Relaxed structures from a DFT study of anatase TiO2 with 3 Ga for Ti and 1 interstitial Ga in 16 formula units; lowest arrangement found, stress-free

They can include metastable forms, forms that only their symmetry keeps from distorting, and reference structures, such as a clean host or a free molecule. Many lattices were held, and may come from another functional. Learned potentials proposed many of the starting structures, and made any amorphous part.

A crystal, started in the anatase structure (Ga4Ti13O32), loosely relaxed in PBEsol with the lattice free:
{"group": "P2", "cell": {"a": 7.57, "b": 9.599, "c": 7.617, "beta": 90.08}, "sites": [["Ga", "1d", 0.5, 0.2069, 0.5], ["Ga", "1d", 0.5, 0.7359, 0.5], ["Ga", "2e", 0.2413, 0.2515, 0.7589], ["O", "1a", 0, 0.5473, 0], ["O", "1a", 0, 0.9563, 0], ["O", "1b", 0, 0.5398, 0.5], ["O", "1b", 0, 0.9548, 0.5], ["O", "1c", 0.5, 0.5455, 0], ["O", "1c", 0.5, 0.9533, 0], ["O", "1d", 0.5, 0.0025, 0.5], ["O", "1d", 0.5, 0.5335, 0.5], ["O", "2e", 0.0007, 0.7923, 0.2496], ["O", "2e", 0.0018, 0.2061, 0.2615], ["O", "2e", 0.243, 0.4557, 0.2496], ["O", "2e", 0.2436, 0.4593, 0.751], ["O", "2e", 0.2443, 0.2958, 0.0009], ["O", "2e", 0.247, 0.7037, 0.5008], ["O", "2e", 0.249, 0.0412, 0.7595], ["O", "2e", 0.2502, 0.0446, 0.2404], ["O", "2e", 0.2513, 0.7101, 0.0003], ["O", "2e", 0.2725, 0.2859, 0.4998], ["O", "2e", 0.4989, 0.7974, 0.7423], ["O", "2e", 0.4998, 0.2118, 0.2489], ["Ti", "1a", 0, 0.7536, 0], ["Ti", "1b", 0, 0.7505, 0.5], ["Ti", "1c", 0.5, 0.7483, 0], ["Ti", "2e", 0.0028, 0.997, 0.2502], ["Ti", "2e", 0.2353, 0.2516, 0.2333], ["Ti", "2e", 0.2476, 0.5024, 0.5059], ["Ti", "2e", 0.2476, 0.5034, 0.0013], ["Ti", "2e", 0.4929, 0.9933, 0.7575]]}

A crystal, started in the anatase structure (4 Ga, 32 O and 13 Ti atoms), loosely relaxed in PBEsol with the lattice free:
49
Lattice="7.6101 0.0043 -0.002 0.0043 7.596 0.0009 -0.0024 0.0012 9.5743" pbc="T T T"
O 1.894 3.792 0.055
O 3.872 5.72 0.423
O 7.541 1.85 0.477
O 3.862 1.885 0.461
O 7.533 5.753 0.467
O 3.701 0.013 2.021
Ga 1.899 3.81 1.962
O 7.584 3.798 2.042
O 3.81 3.791 2.06
O 0.112 7.593 2.065
Ti 3.887 1.781 2.402
Ti 7.508 1.799 2.405
Ga 3.861 5.752 2.429
Ti 7.47 5.777 2.427
O 5.703 1.855 2.824
O 1.892 2.078 2.759
O 1.891 5.516 2.763
O 5.708 5.762 2.842
O 3.806 1.849 4.391
O 7.596 1.87 4.389
O 3.807 5.743 4.424
O 7.601 5.731 4.388
Ti 1.89 1.901 4.846
Ti 1.924 5.717 4.84
Ti 5.693 1.895 4.861
Ti 5.696 5.715 4.852
O 1.894 3.792 5.139
O 1.879 0.006 5.172
O 5.728 0.008 5.239
O 5.726 3.798 5.227
O 1.897 1.873 6.76
O 5.669 1.905 6.802
O 1.901 5.726 6.757
O 5.674 5.699 6.809
Ga 1.874 3.801 7.103
Ti 5.764 3.804 7.196
Ti 1.898 7.595 7.195
Ti 5.694 7.597 7.224
O 0.025 3.799 7.608
O 3.8 7.591 7.596
O 7.6 7.593 7.6
O 3.727 3.809 7.659
O 1.896 0.013 9.156
O 5.695 0.025 9.165
O 5.691 3.781 9.154
Ti 3.877 3.835 9.512
Ga 7.56 3.802 9.54
Ti 0.008 7.585 9.546
Ti 3.804 7.584 9.559

A crystal, started in the anatase structure (4 Ga, 32 O and 13 Ti atoms), loosely relaxed in PBEsol with the lattice free:
49
Lattice="7.6012 0.0053 -0.0056 0.0053 7.6199 0.0046 -0.0069 0.0058 9.5571" pbc="T T T"
Ti 0.093 0.11 0.014
Ti 3.727 0.134 0.028
O 3.989 5.733 0.35
O 7.436 5.729 0.343
O 0.052 1.906 0.412
O 3.752 1.894 0.423
O 0.039 0.011 1.969
O 3.748 0.009 1.971
O 0.033 3.804 1.991
O 3.763 3.804 2
Ti 3.779 1.91 2.436
Ti 7.599 1.926 2.441
Ti 3.777 5.672 2.416
Ti 7.599 5.712 2.426
O 5.706 5.731 2.715
O 1.892 1.902 2.82
O 5.699 1.911 2.808
O 1.894 5.727 2.752
O 0.027 5.72 4.344
O 3.773 5.709 4.334
O 3.8 1.906 4.391
O 7.594 1.905 4.382
Ga 5.698 5.704 4.676
Ti 1.898 1.918 4.802
Ti 5.695 2.003 4.781
Ti 1.902 5.726 4.774
O 1.908 0.009 5.17
O 1.907 3.814 5.171
O 5.703 3.858 5.195
O 5.698 7.554 5.236
O 1.868 1.898 6.741
O 5.709 1.897 6.732
O 1.882 5.737 6.731
Ti 5.692 0.076 7.071
Ti 1.93 3.824 7.125
Ga 5.672 3.771 7.144
Ti 1.906 7.625 7.123
O 5.701 5.739 7.212
O 0.012 0.071 7.609
O 3.773 0.084 7.597
O 0.048 3.762 7.627
O 3.734 3.756 7.571
Ga 5.693 5.715 9.12
O 5.7 0.029 9.216
O 5.706 3.809 9.187
O 1.899 3.92 9.208
O 1.898 7.526 9.185
Ti 0.149 3.741 9.531
Ga 3.765 3.747 9.546

A crystal, started in the anatase structure (4 Ga, 32 O and 13 Ti atoms), loosely relaxed in PBEsol with the lattice free:
49
Lattice="7.6521 -0.0049 0.0028 -0.0049 7.5917 -0.0062 0.0035 -0.0076 9.5134" pbc="T T T"
O 3.89 1.896 0.397
O 7.581 1.899 0.425
O 3.869 5.683 0.412
O 7.593 5.694 0.4
O 0.087 0.025 1.987
O 0.009 3.792 2.013
Ga 1.917 3.803 1.968
O 3.823 3.795 2.017
O 3.754 7.577 1.978
Ga 3.895 1.828 2.411
Ti 7.527 1.789 2.418
Ti 3.978 5.801 2.436
Ga 7.607 5.77 2.437
O 1.913 2.081 2.739
O 1.911 5.523 2.722
O 5.748 1.867 2.822
O 5.744 5.722 2.787
O 3.857 5.717 4.343
O 7.651 1.845 4.365
O 3.83 1.85 4.397
O 7.611 5.711 4.4
Ga 1.899 5.694 4.736
Ti 1.967 1.811 4.806
Ti 5.753 1.858 4.808
Ti 5.777 5.697 4.809
O 1.907 -0.006 5.158
O 5.734 -0.002 5.222
O 1.906 3.775 5.186
O 5.733 3.772 5.2
O 1.926 1.879 6.739
O 5.75 1.894 6.793
O 1.924 5.69 6.792
O 5.746 5.672 6.784
Ti 1.912 3.811 7.027
Ti 5.739 3.78 7.111
Ti 1.907 7.551 7.158
Ti 5.728 7.581 7.188
O 0.002 0.007 7.547
O 3.832 -0.006 7.546
O 0.045 3.787 7.566
O 3.787 3.76 7.562
O 1.915 -0.008 9.12
O 5.74 3.796 9.097
O 5.736 7.571 9.127
Ti 0.003 0.032 9.501
Ti 3.895 3.71 9.464
O 1.913 3.784 9.458
Ti 7.581 3.86 9.474
Ti 3.815 7.522 9.504

A crystal, started in the anatase structure (4 Ga, 32 O and 13 Ti atoms), loosely relaxed in PBEsol with the lattice free:
49
Lattice="7.6464 -0.0051 -0.0026 -0.0051 7.6119 0.0055 -0.0031 0.0069 9.4948" pbc="T T T"
Ti 7.631 7.6 0.019
Ti 3.865 0.004 0.095
O 0.025 1.891 0.367
O 3.82 1.904 0.366
O 0.025 5.706 0.371
O 3.806 5.682 0.412
O 7.612 3.808 1.939
O 3.839 3.805 2.01
O 3.836 7.581 1.951
O 7.627 7.585 1.955
Ti 0.035 1.905 2.324
Ti 3.821 5.629 2.327
Ti 7.639 5.678 2.317
Ga 3.812 1.89 2.398
O 1.871 1.923 2.737
O 5.772 1.899 2.792
O 1.902 5.661 2.774
O 5.737 5.678 2.773
O 7.64 5.674 4.343
O 3.827 1.722 4.408
O 0.006 1.964 4.359
O 3.825 5.902 4.401
Ga 1.874 1.973 4.696
Ti 5.895 1.978 4.704
Ti 1.819 5.598 4.747
Ti 5.824 5.599 4.754
O 2.007 3.832 5.125
O 5.63 3.806 5.083
O 1.911 7.603 5.111
O 5.74 7.609 5.133
Ga 3.827 0.021 5.214
O 1.848 1.923 6.718
O 5.781 1.953 6.694
O 1.843 5.701 6.695
O 5.783 5.658 6.676
Ti 1.812 0.047 7.174
Ga 5.793 0.002 7.16
Ti 1.9 3.8 7.152
Ti 5.71 3.781 7.165
O 3.815 7.604 7.168
O -0.003 3.822 7.526
O 3.809 3.814 7.539
O 0.004 7.602 7.552
O 1.903 3.805 9.107
O 5.731 3.806 9.102
O 1.959 7.613 9.064
O 5.698 7.596 9.11
Ti -0.004 3.805 9.462
Ti 3.81 3.755 9.493

A crystal, started in the anatase structure (4 Ga, 32 O and 13 Ti atoms), relaxed in PBEsol with the lattice free:
49
Lattice="7.614 0.0067 -0.0038 0.0068 7.6393 0.0008 -0.0046 0.0009 9.4938" pbc="T T T"
Ga 3.897 0.071 0.042
Ti 7.528 0.112 0.024
Ga 7.61 3.742 0.004
O 7.613 1.892 0.447
O 0.24 5.737 0.377
O 3.648 5.722 0.369
O 3.885 1.922 0.457
O 0.008 3.823 2.019
O 3.854 3.832 2.011
O 3.862 7.621 2.029
O 7.607 7.629 2.003
Ti 0.007 1.857 2.425
Ti 3.84 1.991 2.415
Ti 7.609 5.653 2.419
Ti 3.869 5.808 2.43
O 1.927 1.909 2.793
O 5.736 1.921 2.805
O 1.933 5.707 2.838
O 5.741 5.718 2.762
O 0.032 1.888 4.388
O 3.827 1.897 4.388
O 0.021 5.72 4.371
O 3.848 5.758 4.373
Ti 1.929 1.901 4.734
Ti 1.932 5.674 4.713
Ti 5.73 1.906 4.779
Ti 5.741 5.733 4.794
O 5.739 3.823 5.137
O 5.752 7.639 5.136
O 1.941 3.851 5.151
O 1.94 7.585 5.184
O 1.919 1.891 6.693
O 5.73 1.899 6.713
O 5.732 5.743 6.708
O 1.93 5.733 7.05
Ti 5.74 0.013 7.11
Ti 1.978 0.097 7.08
Ga 1.903 3.741 7.113
Ti 5.767 3.821 7.1
O 3.845 0.066 7.528
O 7.581 3.765 7.522
O 0.015 0.058 7.562
O 3.882 3.755 7.575
Ga 1.939 5.721 9.03
O 1.932 3.824 9.118
O 5.753 7.548 9.121
O 1.936 7.632 9.139
O 5.741 3.924 9.157
Ti 3.981 3.71 9.488

A crystal, started in the anatase structure (4 Ga, 32 O and 13 Ti atoms), relaxed in r2SCAN+rVV10 with the lattice free:
49
Lattice="7.6133 0.005 -0.0028 0.005 7.6454 -0.0017 -0.0034 -0.0021 9.4518" pbc="T T T"
Ga 3.894 0.067 0.041
Ti 7.526 0.109 0.028
Ga 7.608 3.742 0.003
O 3.881 1.916 0.438
O 7.611 1.894 0.431
O 0.234 5.736 0.361
O 3.648 5.727 0.353
O 0.012 3.825 2.01
O 3.852 3.83 2.003
O 3.859 7.625 2.018
O 7.608 7.633 1.997
Ti 0.009 1.879 2.409
Ti 3.841 1.974 2.398
Ti 7.61 5.668 2.403
Ti 3.865 5.8 2.41
O 5.74 5.721 2.74
O 1.928 1.908 2.774
O 5.736 1.917 2.784
O 1.932 5.714 2.818
O 0.032 1.893 4.372
O 3.827 1.899 4.373
O 0.021 5.723 4.356
O 3.846 5.756 4.357
Ti 1.93 1.914 4.716
Ti 1.932 5.681 4.705
Ti 5.73 1.904 4.761
Ti 5.739 5.731 4.772
O 5.74 3.822 5.111
O 1.941 3.851 5.127
O 5.748 7.641 5.109
O 1.937 7.594 5.156
O 1.923 1.896 6.678
O 5.733 1.898 6.694
O 5.733 5.743 6.687
O 1.932 5.732 7.019
Ti 5.732 0.008 7.084
Ti 1.969 0.103 7.052
Ga 1.91 3.742 7.084
Ti 5.775 3.821 7.076
O 0.016 0.054 7.521
O 3.843 0.06 7.493
O 3.877 3.756 7.529
O 7.592 3.767 7.482
Ga 1.937 5.72 8.992
O 1.93 3.829 9.088
O 5.743 3.919 9.123
O 5.748 7.547 9.092
O 1.936 7.624 9.107
Ti 3.975 3.705 9.443

A crystal, started in the anatase structure (4 Ga, 32 O and 13 Ti atoms), relaxed in LDA with the lattice free:
49
Lattice="7.5484 0.0071 -0.0038 0.0071 7.5792 -0.0007 -0.0047 -0.0009 9.3981" pbc="T T T"
Ga 3.864 0.067 0.043
Ti 7.466 0.109 0.029
Ti 3.946 3.681 0.001
Ga 7.545 3.715 0.002
O 0.003 1.873 0.436
O 3.85 1.903 0.441
O 0.24 5.688 0.368
O 3.616 5.682 0.362
O 0.008 3.792 2
O 3.82 3.803 1.989
O 3.829 7.565 2.011
O 7.543 7.568 1.984
Ti 0.008 1.87 2.397
Ti 3.808 1.947 2.39
Ti 7.551 5.631 2.395
Ti 3.829 5.741 2.405
O 5.692 5.673 2.734
O 1.911 1.895 2.757
O 5.686 1.906 2.77
O 1.916 5.663 2.808
O 0.03 1.874 4.346
O 3.795 1.876 4.346
O 0.024 5.679 4.335
O 3.812 5.709 4.336
Ti 1.913 1.887 4.684
Ti 5.683 1.892 4.733
Ti 1.916 5.631 4.689
Ti 5.692 5.687 4.742
O 1.925 3.811 5.093
O 5.69 3.792 5.079
O 1.922 7.532 5.123
O 5.701 7.578 5.079
O 1.903 1.878 6.634
O 5.683 5.697 6.647
O 5.681 1.884 6.653
Ti 5.685 0.009 7.039
Ti 1.95 0.101 7.009
Ga 1.891 3.707 7.04
Ti 5.716 3.792 7.03
O 1.915 5.683 6.958
O 7.526 3.738 7.44
O 0.018 0.051 7.481
O 3.809 0.06 7.451
O 3.843 3.73 7.49
Ga 1.924 5.674 8.93
O 1.918 3.795 9.03
O 5.702 7.482 9.033
O 1.92 7.566 9.048
O 5.694 3.895 9.062
